Relaxed point defects in InSc3S6 (I41/amd)

Each is one defect in a periodic cell, named by the atoms that it adds and removes. Nearby atoms may have rearranged, and its site needn't be the most stable one. Unless it was free, the lattice is the bulk crystal's, which may come from another functional.

S in place of one Sc atom (In8S49Sc23, charge -1), loosely relaxed in r2SCAN:
80
Lattice="-7.5742 -7.5742 0 7.5742 -7.5742 0 -3.7871 -3.7871 16.0513" pbc="T T T"
Sc -0.009 -15.121 0.004
S 1.798 -13.225 0.04
Sc -0.011 -11.331 0.003
Sc 0.016 -7.548 0.005
S -1.795 -5.653 0.04
Sc 0.02 -3.76 0.009
S -1.792 -13.237 0.062
S 1.798 -5.668 0.068
In -3.786 -9.445 1.41
In 3.791 -9.446 1.449
S 0.008 -11.456 2.536
S -0.006 -3.897 2.542
S -0.002 -14.989 2.551
Sc -1.739 -13.221 2.644
Sc 1.747 -13.23 2.638
S 0.004 -7.426 2.55
Sc -1.749 -5.672 2.639
Sc 1.746 -5.658 2.652
S -3.792 -11.502 2.752
S -3.8 -7.383 2.752
S 3.803 -7.377 2.756
S -3.777 -3.938 2.758
S -2.062 -13.223 5.24
S -2.08 -5.66 5.231
S 2.082 -5.658 5.238
S -5.514 -5.644 5.238
Sc -3.812 -11.192 5.352
Sc 3.816 -11.192 5.356
S -2.041 -9.437 5.365
S 2.041 -9.439 5.365
Sc -3.828 -7.685 5.35
Sc 3.826 -7.688 5.353
S -5.574 -9.449 5.482
S 5.575 -9.447 5.48
In 0 -5.718 6.546
In -0.001 -13.244 6.573
Sc -1.819 -9.384 7.829
Sc 1.823 -9.384 7.829
S -7.569 -11.269 8.017
S 0.002 -11.257 8.037
S -3.732 -11.216 7.965
S 3.731 -11.219 7.964
Sc -5.664 -9.454 8.024
Sc 5.668 -9.466 8.022
S -3.778 -7.629 7.95
S 0.002 -7.65 8.014
S 3.786 -7.634 7.951
S -7.578 -7.66 8.062
In -3.84 -13.204 9.502
In -3.733 -5.63 9.504
S -1.775 -9.569 10.421
S 1.779 -9.567 10.419
S -9.346 -9.497 10.53
S -5.808 -9.492 10.532
Sc -7.574 -11.315 10.625
Sc -7.581 -7.765 10.666
S -5.846 -13.265 10.814
S -1.727 -13.297 10.794
S 1.727 -13.306 10.793
Sc 0.005 -11.331 10.754
S -1.727 -5.691 10.814
S 0 -8.731 11.147
S -0.001 -14.979 13.269
S -7.574 -11.486 13.252
S 0 -11.537 13.335
Sc -2.049 -13.26 13.406
Sc -5.554 -13.236 13.366
Sc -5.524 -5.69 13.405
Sc -2.017 -5.662 13.368
S -3.794 -15.016 13.531
S -3.761 -11.471 13.535
S -3.78 -7.443 13.535
S -3.813 -3.897 13.536
S 0.001 -7.214 13.696
In -7.574 -9.456 14.6
In 0 -9.423 14.619
S -5.545 -13.191 16.039
S -1.982 -13.243 16.015
S -5.584 -5.671 16.015
S -2.026 -5.616 16.039

S in place of one In atom (In7S49Sc24, charge +1), relaxed in r2SCAN:
80
Lattice="-7.5742 -7.5742 0 7.5742 -7.5742 0 -3.7871 -3.7871 16.0513" pbc="T T T"
Sc 0.004 -7.569 0.019
Sc -0.003 -3.786 0.021
S -1.81 -5.68 0.073
S 1.809 -5.677 0.075
In -3.79 -9.461 1.487
In 3.784 -9.464 1.489
S -0.004 -15.014 2.472
Sc -1.731 -13.243 2.49
Sc 1.727 -13.248 2.49
S 0.002 -11.476 2.47
S 0.002 -7.442 2.563
S -0.002 -3.916 2.564
Sc -1.751 -5.683 2.665
Sc 1.75 -5.676 2.668
S -3.752 -11.537 2.828
S -3.83 -7.388 2.834
S 3.829 -7.385 2.829
S -3.824 -3.968 2.829
S -1.716 -13.238 5.215
S 1.688 -13.238 5.219
S -2.108 -5.681 5.279
S 2.107 -5.679 5.281
Sc -3.846 -11.165 5.417
Sc 3.859 -11.156 5.415
Sc -3.723 -7.775 5.42
Sc 3.739 -7.763 5.42
S -2.012 -9.491 5.487
S 2.024 -9.486 5.483
S -5.558 -9.442 5.491
S 5.568 -9.438 5.492
S -0.006 -13.237 6.331
In -0.001 -5.681 6.596
S -3.771 -11.281 7.979
S 3.779 -11.282 7.975
S -3.799 -7.649 7.979
S 3.802 -7.648 7.981
S -7.574 -11.283 8.075
S 0.003 -11.156 8.069
Sc -9.451 -9.466 8.072
Sc -5.693 -9.47 8.069
Sc -1.88 -9.459 8.062
Sc 1.889 -9.461 8.055
S -7.572 -7.783 8.095
S 0.005 -7.654 8.075
In -3.779 -13.25 9.501
In -3.794 -5.676 9.499
S -9.364 -9.484 10.583
S -5.796 -9.485 10.583
S -1.775 -9.465 10.574
S 1.784 -9.467 10.568
Sc -7.583 -11.226 10.69
Sc 0.003 -11.215 10.652
Sc -7.58 -7.739 10.659
Sc 0.007 -7.719 10.691
S -5.854 -13.251 10.804
S -1.71 -13.254 10.797
S 1.709 -13.265 10.795
S -1.721 -5.691 10.804
S -0.006 -14.981 13.269
S -7.58 -11.539 13.282
S 0.003 -11.529 13.262
S 0.005 -7.399 13.279
Sc -5.532 -13.231 13.406
Sc -2.03 -13.232 13.396
Sc -5.546 -5.707 13.394
Sc -2.041 -5.704 13.408
S -3.785 -14.999 13.489
S -3.782 -11.467 13.545
S -3.791 -7.468 13.548
S -3.792 -3.938 13.489
In -7.534 -9.465 14.572
In -0.044 -9.471 14.571
S -5.582 -17.035 16.011
S -1.998 -17.044 16.013
Sc -3.784 -15.126 15.987
S -5.595 -13.242 16.026
S -1.974 -13.242 16.017
S -5.605 -5.691 16.018
S -1.983 -5.685 16.026
Sc -3.798 -3.807 15.989

Sc in place of one S atom (In8S47Sc25, charge +1), loosely relaxed in r2SCAN:
80
Lattice="-7.5742 -7.5742 0 7.5742 -7.5742 0 -3.7871 -3.7871 16.0513" pbc="T T T"
S -1.783 -13.277 0.029
S 1.894 -13.192 0.007
Sc -0.068 -7.55 0.014
Sc -7.505 -7.55 0
S 1.786 -5.707 0.037
S -1.898 -5.621 0.016
Sc -3.784 -3.915 0.25
In -3.787 -9.45 1.43
In 3.797 -9.136 1.675
S -0.045 -15.04 2.502
S 0.057 -11.448 2.508
S 0.041 -7.466 2.515
S -0.057 -3.874 2.509
Sc 1.733 -13.31 2.647
Sc -1.717 -13.15 2.647
Sc -1.733 -5.736 2.667
Sc 1.714 -5.577 2.664
S -3.789 -11.491 2.779
S -3.787 -7.421 2.778
S -3.792 -4.092 2.783
S 3.787 -7.139 2.93
S -5.509 -5.704 5.248
S -2.053 -13.242 5.265
S -2.064 -5.699 5.267
S 2.05 -5.667 5.283
Sc 3.772 -11.264 5.407
Sc -3.773 -11.227 5.382
Sc -3.777 -7.743 5.371
S -5.555 -9.489 5.509
S -2.006 -9.478 5.51
S 2.027 -9.483 5.491
S 5.533 -9.496 5.492
Sc 3.78 -7.707 5.451
In 0.009 -13.209 6.542
In -0.007 -5.701 6.587
S -3.775 -11.304 8.011
S 3.771 -11.308 8.004
Sc -5.655 -9.533 8.003
Sc -1.895 -9.48 8.035
Sc 1.877 -9.488 8.03
S -7.571 -7.729 7.95
S -3.807 -7.698 7.983
S 3.794 -7.699 8.022
Sc -1.918 -1.952 8.006
S -7.585 -11.284 8.092
S -0.003 -11.287 8.101
S -0.003 -7.692 8.086
In -3.777 -13.289 9.512
In -3.799 -5.739 9.494
Sc -7.578 -7.686 10.4
S -1.777 -9.491 10.577
S 1.776 -9.491 10.57
S -9.312 -9.434 10.607
S -5.844 -9.434 10.618
Sc -7.581 -11.269 10.676
Sc 0 -11.209 10.682
Sc -0.002 -7.75 10.674
S -5.857 -13.277 10.791
S -1.69 -13.294 10.83
S 1.694 -13.296 10.824
S -1.726 -5.706 10.786
S -7.574 -11.559 13.253
S 0.005 -11.602 13.283
S 0.005 -7.445 13.287
S -3.762 -14.985 13.446
Sc -5.589 -13.273 13.399
Sc -2.201 -13.072 13.37
In -7.519 -9.052 13.43
S -3.803 -7.424 13.443
Sc -1.979 -5.705 13.396
Sc -5.369 -5.515 13.366
S -3.895 -11.388 13.505
S -3.676 -3.825 13.495
In 0.001 -9.514 14.622
S -1.973 -13.304 15.879
S -5.594 -5.741 15.873
Sc -3.769 -15.147 16.007
S -5.578 -13.267 15.994
Sc -3.798 -7.582 16.007
S -1.995 -5.693 15.991

Sc in place of one S atom (In8S47Sc25, charge +3), loosely relaxed in r2SCAN:
80
Lattice="-7.5742 -7.5742 0 7.5742 -7.5742 0 -3.7871 -3.7871 16.0513" pbc="T T T"
S 1.778 -13.193 0.016
Sc -0.003 -11.339 0.047
Sc 0.045 -15.079 0.067
S -1.803 -13.233 0.055
S 1.721 -5.662 0.063
S -1.861 -5.618 0.052
Sc -0.134 -7.491 0.188
Sc -0.085 -3.779 0.166
In 3.744 -9.419 1.446
In -3.832 -9.424 1.47
S -0.023 -14.994 2.55
Sc 1.718 -13.198 2.598
S -0.047 -11.435 2.552
S -0.059 -7.42 2.618
Sc -1.829 -5.631 2.649
S -0.036 -3.874 2.613
Sc -1.775 -13.224 2.666
Sc 1.719 -5.656 2.699
S -3.827 -11.507 2.776
S -3.835 -7.373 2.79
S 3.751 -7.378 2.784
S -3.833 -3.897 2.774
S -5.545 -5.672 5.247
S -2.122 -13.263 5.273
S -2.127 -5.674 5.277
S 2.035 -5.686 5.295
Sc -3.818 -11.237 5.355
Sc 3.73 -11.213 5.368
Sc -3.834 -7.697 5.356
Sc 3.743 -7.74 5.375
S -5.604 -9.481 5.466
S -2.051 -9.464 5.483
S 1.952 -9.469 5.52
S 5.521 -9.48 5.518
In -0.036 -13.223 6.527
In -0.056 -5.682 6.569
Sc -5.722 -9.514 7.899
Sc -1.939 -9.475 7.923
S -3.82 -11.278 8.012
S 3.723 -11.274 8.007
Sc 1.832 -9.476 8.016
Sc 5.632 -9.513 8.008
S -7.61 -7.68 8.048
S -3.847 -7.696 8.003
S 3.746 -7.705 8
S -7.61 -11.293 8.126
S -0.059 -11.294 8.121
S -0.061 -7.673 8.11
In -3.826 -13.314 9.46
In -3.848 -5.679 9.457
Sc -0.126 -15.249 10.524
S -1.838 -9.491 10.624
S 1.701 -9.485 10.593
S -9.36 -9.449 10.59
S -5.847 -9.44 10.601
Sc -7.7 -11.295 10.739
Sc 0.038 -11.285 10.692
Sc 0.034 -7.67 10.686
S -5.881 -13.235 10.832
S -1.793 -5.721 10.835
S -1.763 -13.264 10.875
S 1.671 -13.337 10.894
Sc -3.853 -9.373 12.05
S -0.063 -11.551 13.311
S -7.6 -11.453 13.302
S -0.087 -7.443 13.297
Sc -2.164 -13.149 13.448
S -3.831 -14.906 13.515
Sc -5.741 -13.287 13.459
Sc 2.072 -13.025 13.458
S -3.907 -11.378 13.509
S -3.849 -7.396 13.51
Sc -1.945 -5.549 13.46
S -3.762 -3.834 13.512
In -7.694 -8.821 14.229
In -0.021 -9.478 14.72
S -5.63 -13.235 16.026
S -2.039 -13.178 15.982
S -2.034 -5.69 16.023
S -5.622 -5.638 15.985

Sc in place of one S atom (In8S47Sc25, charge +5), relaxed in r2SCAN:
80
Lattice="-7.5742 -7.5742 0 7.5742 -7.5742 0 -3.7871 -3.7871 16.0513" pbc="T T T"
Sc 0.007 -15.103 0.024
S -1.77 -9.438 0
S -1.767 -1.871 0.008
S 1.772 -1.871 0.013
S -1.793 -13.223 0.137
S 1.814 -13.221 0.116
S -1.787 -5.65 0.163
S 1.782 -5.654 0.181
In -3.799 -9.477 1.418
In 3.809 -9.479 1.416
S 0.008 -14.99 2.595
S 0.007 -11.441 2.649
S 0.001 -7.484 2.624
Sc -1.792 -13.319 2.703
Sc 1.809 -13.319 2.685
S -3.75 -11.507 2.821
S 3.786 -7.456 2.849
Sc -1.869 -5.672 2.754
Sc 1.873 -5.675 2.769
S -3.817 -3.932 2.82
S 0.003 -3.924 2.778
S -3.776 -7.456 2.851
Sc 0 -9.452 4.101
S -2.04 -13.262 5.322
S -5.532 -5.686 5.313
S 1.989 -5.652 5.326
S -1.984 -5.646 5.318
Sc -3.85 -11.373 5.394
Sc -3.791 -7.599 5.432
Sc 3.79 -7.6 5.431
Sc -3.722 -3.796 5.392
In 0.001 -3.728 5.376
S -5.568 -9.505 5.512
S 5.572 -9.503 5.51
S -1.999 -9.479 5.58
S 1.999 -9.478 5.577
In 0.005 -13.274 6.704
S -3.871 -11.382 8.017
S -7.574 -11.251 7.974
S -3.744 -7.724 8.003
S 3.745 -7.726 8.002
S -3.698 -3.806 8.015
S 0.001 -11.193 8.103
Sc -2.1 -9.696 8.198
Sc 2.101 -9.697 8.195
Sc -9.416 -9.476 8.153
Sc -5.73 -9.48 8.155
S -7.57 -7.656 8.163
In -3.803 -13.361 9.582
In -3.772 -5.78 9.583
S -9.351 -9.481 10.624
S -5.794 -9.488 10.627
S -1.753 -9.397 10.588
S 1.748 -9.39 10.582
Sc -7.579 -11.221 10.688
Sc 0.003 -11.211 10.744
S -5.905 -13.292 10.82
S -1.705 -13.241 10.822
S 1.713 -13.239 10.833
Sc -7.568 -7.727 10.788
S -1.679 -5.716 10.834
Sc -0.006 -7.69 11.047
S -7.568 -11.487 13.301
S -0.001 -11.486 13.325
S 0.012 -14.948 13.358
Sc -5.541 -13.193 13.44
Sc -2.016 -13.234 13.426
Sc -5.537 -5.64 13.444
S -3.794 -14.991 13.528
S -3.776 -11.442 13.53
S -0.006 -7.368 13.494
Sc -2.042 -5.6 13.46
S -3.776 -7.418 13.577
S -3.794 -3.862 13.562
In -0.015 -9.489 14.729
In -7.552 -9.444 14.654
Sc -3.776 -15.13 15.977
S -2.003 -13.224 16.047
Sc -3.784 -11.325 15.987
Sc -3.788 -7.543 16.027

In in place of one S atom (In9S47Sc24, charge +1), loosely relaxed in r2SCAN:
80
Lattice="-7.5742 -7.5742 0 7.5742 -7.5742 0 -3.7871 -3.7871 16.0513" pbc="T T T"
S -1.791 -13.246 0.046
S 1.805 -13.24 0.033
Sc -0.001 -11.343 0.007
Sc -0.001 -7.547 0.008
S -1.797 -5.651 0.004
S 1.801 -5.66 0.02
In -3.779 -9.406 1.427
In 3.786 -9.409 1.423
S 0.006 -15.017 2.525
S -0.001 -11.478 2.537
S -0.007 -7.369 2.539
S 0.006 -3.846 2.499
Sc -1.74 -13.255 2.638
Sc 1.745 -13.247 2.629
Sc -1.771 -5.596 2.595
Sc 1.768 -5.607 2.605
S -3.728 -11.461 2.746
S -3.848 -3.882 2.749
S -3.767 -7.377 2.79
S 3.772 -7.384 2.793
S -2.172 -5.505 5.13
S 2.174 -5.509 5.135
S -2.057 -13.229 5.266
Sc -3.722 -11.168 5.321
Sc 3.721 -11.168 5.324
S -5.515 -5.656 5.262
Sc -3.736 -7.625 5.402
Sc 3.742 -7.626 5.404
S -5.464 -9.401 5.479
S 5.468 -9.402 5.481
S -1.881 -9.372 5.669
S 1.884 -9.37 5.67
In -0.001 -5.475 6.396
In 0.002 -13.293 6.567
In 0 -8.106 7.054
Sc -1.879 -17.017 8.01
S -3.896 -11.4 7.95
S -7.569 -11.182 8.024
Sc -5.681 -9.443 8.009
S -3.669 -7.734 8.028
S 3.675 -7.739 8.031
S -3.669 -3.824 7.953
S -7.568 -7.667 8.077
S -0.001 -11.411 8.192
Sc -2.033 -9.789 8.274
Sc 2.035 -9.793 8.27
In -3.806 -13.355 9.528
In -3.767 -5.78 9.53
S -9.354 -9.476 10.541
S -5.795 -9.474 10.541
Sc -7.574 -11.208 10.629
S -1.771 -9.514 10.697
S 1.773 -9.518 10.694
Sc -7.576 -7.738 10.696
S -5.912 -13.312 10.762
S -1.735 -13.279 10.82
S 1.729 -13.28 10.812
Sc -0.002 -11.291 10.788
Sc 0.004 -7.789 10.818
S -1.656 -5.74 10.755
S -7.571 -11.514 13.232
S -0.003 -14.975 13.274
S 0.001 -11.556 13.335
S 0.01 -7.411 13.312
Sc -2.054 -13.259 13.431
Sc -5.525 -13.224 13.4
Sc -5.519 -5.69 13.416
Sc -2.032 -5.654 13.391
S -3.803 -15.015 13.522
S -3.783 -11.473 13.506
S -3.765 -7.436 13.5
S -3.782 -3.904 13.5
In -7.579 -9.467 14.582
In 0.011 -9.481 14.627
Sc -3.776 -18.916 16.043
S -5.579 -13.225 15.991
S -2.004 -13.231 16.013
Sc -3.774 -7.546 16.035
S -5.576 -5.659 16.001
S -1.972 -5.65 15.981

In in place of one S atom (In9S47Sc24, charge +3), loosely relaxed in r2SCAN:
80
Lattice="-7.5742 -7.5742 0 7.5742 -7.5742 0 -3.7871 -3.7871 16.0513" pbc="T T T"
S -1.793 -13.323 0.096
S 1.781 -13.319 0.092
S -1.811 -5.678 0.065
S 1.801 -5.677 0.067
In -3.781 -9.398 1.349
In 3.773 -9.395 1.352
S -0.004 -7.42 2.539
S -0.004 -11.636 2.555
S -0.006 -3.843 2.557
Sc -1.979 -13.07 2.665
Sc 1.97 -13.068 2.661
Sc -1.756 -5.697 2.662
Sc 1.745 -5.692 2.663
S -3.859 -11.432 2.77
S -3.831 -7.388 2.772
S 3.819 -7.388 2.778
S -3.723 -3.858 2.772
In -7.579 -8.81 3.601
S -2.062 -13.265 5.22
S -5.522 -5.685 5.219
S -2.062 -5.66 5.246
S 2.05 -5.661 5.25
Sc -3.79 -11.219 5.421
Sc 3.785 -11.215 5.426
S -5.607 -9.44 5.445
S 5.601 -9.435 5.443
Sc -3.745 -7.687 5.395
Sc 3.736 -7.688 5.406
S -2.05 -9.471 5.494
S 2.039 -9.473 5.499
In -0.006 -13.196 6.596
In -0.007 -5.692 6.608
S -3.808 -11.258 7.976
S 3.803 -11.262 7.982
S -3.8 -7.658 7.965
S 3.795 -7.653 7.974
S -7.58 -7.647 8.049
Sc -1.882 -17.025 8.083
S -7.577 -11.255 8.065
S -0.002 -11.248 8.079
Sc -5.7 -9.451 8.089
Sc -1.902 -9.459 8.053
Sc 1.902 -9.459 8.058
S 0.001 -7.674 8.076
In -3.796 -13.247 9.496
In -3.789 -5.683 9.489
S -9.358 -9.473 10.564
S -5.808 -9.459 10.569
S -1.782 -9.467 10.567
S 1.778 -9.479 10.57
Sc -7.572 -11.217 10.678
Sc -0.013 -11.209 10.686
Sc -7.593 -7.721 10.671
Sc 0.009 -7.741 10.679
S -5.863 -13.258 10.799
S -1.725 -13.257 10.797
S 1.701 -13.266 10.775
S -1.707 -5.693 10.777
S -0.02 -15.007 13.292
S -7.585 -11.558 13.285
S -0.003 -11.564 13.292
S 0.012 -7.434 13.302
Sc -5.574 -5.747 13.339
Sc -2.008 -5.75 13.341
S -3.789 -3.934 13.349
Sc -5.536 -13.269 13.384
Sc -2.054 -13.268 13.386
S -3.796 -15.06 13.539
S -3.793 -11.492 13.519
S -3.793 -7.487 13.499
In -7.576 -9.501 14.598
In -0.008 -9.504 14.599
Sc 3.781 -11.353 15.713
Sc -3.797 -15.183 16.028
S -5.565 -13.277 16.012
S -2.018 -13.281 16.014
Sc -3.791 -11.354 16.024
Sc -3.794 -7.588 15.98
S -5.543 -5.645 15.998
S -2.042 -5.645 15.999

In in place of one S atom (In9S47Sc24, charge +5), loosely relaxed in r2SCAN:
80
Lattice="-7.5742 -7.5742 0 7.5742 -7.5742 0 -3.7871 -3.7871 16.0513" pbc="T T T"
Sc -0.041 -15.125 0.124
S -1.801 -13.212 0.054
S 1.706 -13.187 0.088
Sc -0.078 -11.261 0.05
S -1.769 -5.619 0.113
S 1.729 -5.641 0.064
Sc -0.021 -7.542 0.233
Sc 0.008 -3.702 0.158
In 3.753 -9.44 1.464
In -3.821 -9.491 1.554
S -0.058 -11.432 2.535
S -0.041 -15.014 2.592
S -0.017 -3.856 2.589
Sc -1.791 -13.24 2.68
Sc 1.682 -13.2 2.709
S -0.038 -7.432 2.652
S -3.825 -7.348 2.725
Sc 1.735 -5.662 2.718
S -3.822 -11.545 2.795
S 3.747 -7.378 2.756
Sc -1.785 -5.619 2.755
S -3.832 -3.93 2.755
S -2.135 -13.244 5.26
S -5.532 -5.661 5.272
S -2.138 -5.653 5.304
S 2.035 -5.662 5.291
Sc -3.812 -11.225 5.378
Sc 3.711 -11.18 5.356
S -5.591 -9.464 5.432
Sc -3.823 -7.695 5.352
Sc 3.724 -7.72 5.36
S -2.045 -9.451 5.466
S 5.504 -9.462 5.463
S 1.935 -9.447 5.501
In -0.054 -13.161 6.501
In -0.047 -5.683 6.566
Sc -5.705 -9.484 7.87
Sc 5.612 -9.486 7.944
Sc -1.938 -9.447 7.913
S -7.612 -7.67 7.932
S -3.82 -11.247 8.015
S 3.712 -11.245 7.986
Sc 1.822 -9.448 8.002
S -3.842 -7.676 7.986
S 3.737 -7.679 7.974
S -7.612 -11.253 8.074
S -0.067 -11.268 8.116
S -0.068 -7.648 8.106
In -3.841 -13.295 9.436
In -3.847 -5.652 9.424
Sc -0.127 -15.161 10.356
S -9.349 -9.374 10.534
Sc -7.721 -11.216 10.605
S -1.842 -9.459 10.615
S 1.689 -9.456 10.584
S -5.885 -9.38 10.589
Sc 0.028 -11.25 10.673
Sc 0.021 -7.645 10.663
S -5.902 -13.185 10.813
S -1.79 -5.672 10.812
S 1.672 -13.306 10.879
S -1.777 -13.231 10.865
In -3.865 -9.363 11.999
S -7.587 -11.514 13.238
S -0.066 -11.545 13.3
S -0.085 -7.454 13.286
Sc -5.695 -13.355 13.393
Sc -2.213 -13.044 13.406
Sc 2.111 -12.932 13.406
Sc -1.987 -5.632 13.398
S -3.789 -14.905 13.521
S -3.971 -11.337 13.528
S -3.897 -7.395 13.506
S -3.694 -3.81 13.552
In -0.016 -9.485 14.71
In -7.613 -10.168 15.219
S -5.634 -5.663 15.944
S -5.671 -13.156 15.998
S -2.015 -13.202 15.951
S -1.979 -5.625 16.006

In in place of one S atom (In9S47Sc24, charge +2, atomic moments summing to 0.6 μB), loosely relaxed in r2SCAN:
80
Lattice="-7.5742 -7.5742 0 7.5742 -7.5742 0 -3.7871 -3.7871 16.0513" pbc="T T T"
Sc 0.005 -15.133 0.007
S 1.801 -13.24 0.046
Sc 0.01 -11.341 0.011
Sc 0.004 -7.561 0.016
S -1.795 -5.664 0.02
S 1.793 -5.667 0.038
S -1.785 -13.242 0.06
In -3.791 -9.43 1.438
In 3.794 -9.433 1.436
S 0.004 -15.013 2.542
S 0.002 -11.47 2.545
S -0.001 -3.881 2.522
Sc -1.733 -13.246 2.642
Sc 1.74 -13.242 2.632
S -0.002 -7.409 2.563
Sc -1.761 -5.638 2.595
Sc 1.757 -5.637 2.609
S -3.76 -11.489 2.761
S -3.786 -7.389 2.787
S 3.788 -7.39 2.785
S -3.813 -3.915 2.761
S -2.129 -5.607 5.173
S 2.132 -5.61 5.178
S -2.059 -13.224 5.271
Sc -3.808 -11.231 5.32
Sc 3.807 -11.235 5.32
S -5.518 -5.646 5.268
Sc -3.835 -7.652 5.364
Sc 3.836 -7.661 5.361
S -5.529 -9.445 5.493
S 5.532 -9.449 5.492
S -1.983 -9.438 5.567
S 1.983 -9.443 5.569
In 0 -5.465 6.457
In -0.001 -13.263 6.582
In 0.001 -8.242 6.567
Sc -1.868 -17.014 8.033
S -3.902 -11.39 7.967
Sc -5.697 -9.438 8.034
S -3.706 -7.715 7.994
S 3.71 -7.719 7.993
S -3.667 -3.815 7.967
S 0 -11.287 8.118
S -7.569 -11.227 8.085
S -7.571 -7.65 8.086
Sc -2.087 -9.731 8.215
Sc 2.092 -9.735 8.216
In -3.804 -13.357 9.547
In -3.767 -5.78 9.548
S -9.346 -9.454 10.554
S -5.793 -9.45 10.554
S -1.761 -9.433 10.621
S 1.767 -9.437 10.623
Sc -7.567 -11.186 10.709
Sc 0 -11.223 10.742
Sc -7.57 -7.708 10.71
S -5.901 -13.288 10.798
S -1.719 -13.234 10.804
S 1.719 -13.232 10.797
S -1.661 -5.713 10.787
Sc 0.007 -7.717 10.932
S 0.002 -14.96 13.283
S -7.573 -11.511 13.279
S 0.003 -11.519 13.291
Sc -5.513 -13.212 13.444
Sc -2.044 -13.244 13.432
S 0.006 -7.392 13.388
Sc -5.522 -5.669 13.418
Sc -2.053 -5.639 13.432
S -3.793 -15.001 13.526
S -3.777 -11.461 13.526
S -3.778 -7.425 13.509
S -3.788 -3.885 13.516
In -7.582 -9.447 14.603
In 0.011 -9.498 14.661
S -5.575 -13.23 16.026
S -1.987 -13.232 16.018
Sc -3.787 -7.553 16.045
S -5.583 -5.661 16.005
S -1.99 -5.659 16.011

One In vacancy (In15S96Sc48, charge -3), relaxed in r2SCAN:
159
Lattice="0 15.1483 0 15.1483 0 0 3.7871 3.7871 -16.0513" pbc="T T T"
Sc 3.787 3.807 -15.973
Sc 11.359 3.791 -16.029
S 9.558 5.681 -15.99
S 13.163 5.683 -15.99
Sc 3.789 7.556 -15.977
Sc 11.357 7.575 -16.038
Sc 3.79 11.352 -16.031
Sc 11.358 11.356 -16.042
S 5.59 13.255 -15.981
S 9.556 13.254 -15.984
S 13.165 13.254 -15.984
S 17.133 13.253 -15.981
Sc 11.359 15.148 -16.036
Sc 3.788 15.152 -16.026
S 5.595 5.68 -15.929
S 17.127 5.68 -15.928
In 7.578 9.471 -14.568
In 15.144 9.471 -14.57
In 7.578 17.043 -14.566
In 15.143 17.043 -14.563
S 3.787 3.899 -13.479
S 11.363 3.919 -13.508
S 3.786 7.461 -13.481
S 11.362 7.454 -13.513
S 3.786 11.491 -13.5
S 11.362 11.49 -13.509
S 3.784 15.022 -13.498
S 11.361 15.024 -13.506
Sc 9.608 5.687 -13.373
Sc 13.115 5.688 -13.371
Sc 5.536 13.258 -13.367
Sc 9.609 13.256 -13.369
Sc 13.111 13.258 -13.366
Sc 17.183 13.255 -13.366
S 7.588 3.954 -13.268
S 15.136 3.954 -13.267
S 7.585 7.412 -13.268
S 15.138 7.413 -13.268
Sc 5.542 5.681 -13.23
Sc 17.182 5.681 -13.227
S 7.576 11.534 -13.247
S 15.144 11.532 -13.248
S 7.576 14.979 -13.248
S 15.145 14.98 -13.247
S 5.871 5.682 -10.767
S 9.317 5.683 -10.781
S 13.407 5.683 -10.781
S 16.853 5.683 -10.766
S 5.856 13.256 -10.777
S 9.295 13.255 -10.778
S 13.429 13.256 -10.778
S 16.868 13.256 -10.777
Sc 7.48 3.738 -10.648
Sc 15.244 3.738 -10.648
Sc 7.479 7.627 -10.648
Sc 15.244 7.627 -10.649
Sc 7.567 11.178 -10.622
Sc 15.156 11.179 -10.622
Sc 7.567 15.334 -10.624
Sc 15.158 15.334 -10.623
S 9.312 9.431 -10.524
S 13.411 9.431 -10.526
S 5.79 9.471 -10.539
S 16.932 9.472 -10.539
S 5.792 17.041 -10.54
S 16.933 17.042 -10.54
S 9.312 17.08 -10.527
S 13.412 17.08 -10.529
In 11.362 5.68 -9.46
In 3.788 13.256 -9.458
In 11.362 13.254 -9.465
Sc 9.451 1.897 -8.023
Sc 13.275 1.897 -8.026
Sc 1.979 1.969 -7.996
Sc 5.594 1.969 -7.996
S 7.581 3.695 -8.035
S 11.363 3.694 -7.954
S 15.144 3.696 -8.035
S 7.58 7.666 -8.033
S 11.363 7.666 -7.954
S 15.145 7.666 -8.034
Sc 1.979 9.397 -7.995
Sc 5.594 9.394 -7.996
Sc 9.451 9.463 -8.021
Sc 13.275 9.463 -8.024
S 7.556 11.252 -8.033
S 11.363 11.27 -7.958
S 15.168 11.254 -8.034
S 11.363 15.239 -7.96
S 7.555 15.257 -8.035
S 15.17 15.256 -8.035
S 3.787 3.676 -7.946
S 3.786 7.687 -7.948
S 3.788 11.293 -7.943
S 3.788 15.22 -7.945
In 7.543 5.679 -6.561
In 15.185 5.68 -6.558
In 7.573 13.255 -6.572
In 15.157 13.256 -6.568
S 9.606 1.892 -5.471
S 13.132 1.892 -5.473
Sc 3.784 3.615 -5.458
Sc 3.783 7.744 -5.461
S 9.608 9.467 -5.469
S 13.133 9.466 -5.471
S 2.007 1.861 -5.444
S 5.567 1.864 -5.445
Sc 11.371 3.641 -5.361
Sc 11.371 7.716 -5.363
S 2.007 9.5 -5.443
S 5.566 9.496 -5.444
Sc 11.373 11.21 -5.363
Sc 11.37 15.297 -5.364
Sc 3.789 11.212 -5.347
Sc 3.788 15.296 -5.347
S 2.067 5.678 -5.204
S 5.504 5.679 -5.216
S 9.632 5.679 -5.235
S 13.103 5.678 -5.224
S 2.054 13.256 -5.207
S 5.523 13.255 -5.216
S 9.638 13.253 -5.228
S 13.098 13.256 -5.217
S 3.789 3.948 -2.765
S 3.785 7.402 -2.771
S 11.366 7.398 -2.751
S 11.363 3.953 -2.747
S 3.786 11.54 -2.73
S 11.367 11.533 -2.749
S 3.79 14.975 -2.727
S 11.362 14.983 -2.746
Sc 1.76 5.662 -2.623
Sc 5.81 5.675 -2.643
Sc 9.317 5.677 -2.644
Sc 13.415 5.663 -2.623
Sc 1.745 13.273 -2.614
Sc 5.827 13.255 -2.631
Sc 9.323 13.256 -2.633
Sc 13.408 13.272 -2.613
S 7.573 3.911 -2.515
S 15.152 3.903 -2.484
S 7.573 7.446 -2.515
S 15.152 7.44 -2.501
S 7.579 11.484 -2.511
S 15.147 11.494 -2.498
S 7.579 15.022 -2.509
S 15.146 15.032 -2.482
In 3.784 9.45 -1.451
In 3.751 1.908 -1.42
In 11.396 1.895 -1.409
In 11.364 9.465 -1.439
S 1.804 5.681 -0.011
S 5.77 5.684 -0.029
S 9.378 5.684 -0.036
S 13.344 5.682 -0.018
S 1.802 13.254 -0.009
S 5.775 13.251 -0.024
S 9.376 13.251 -0.028
S 13.343 13.253 -0.011
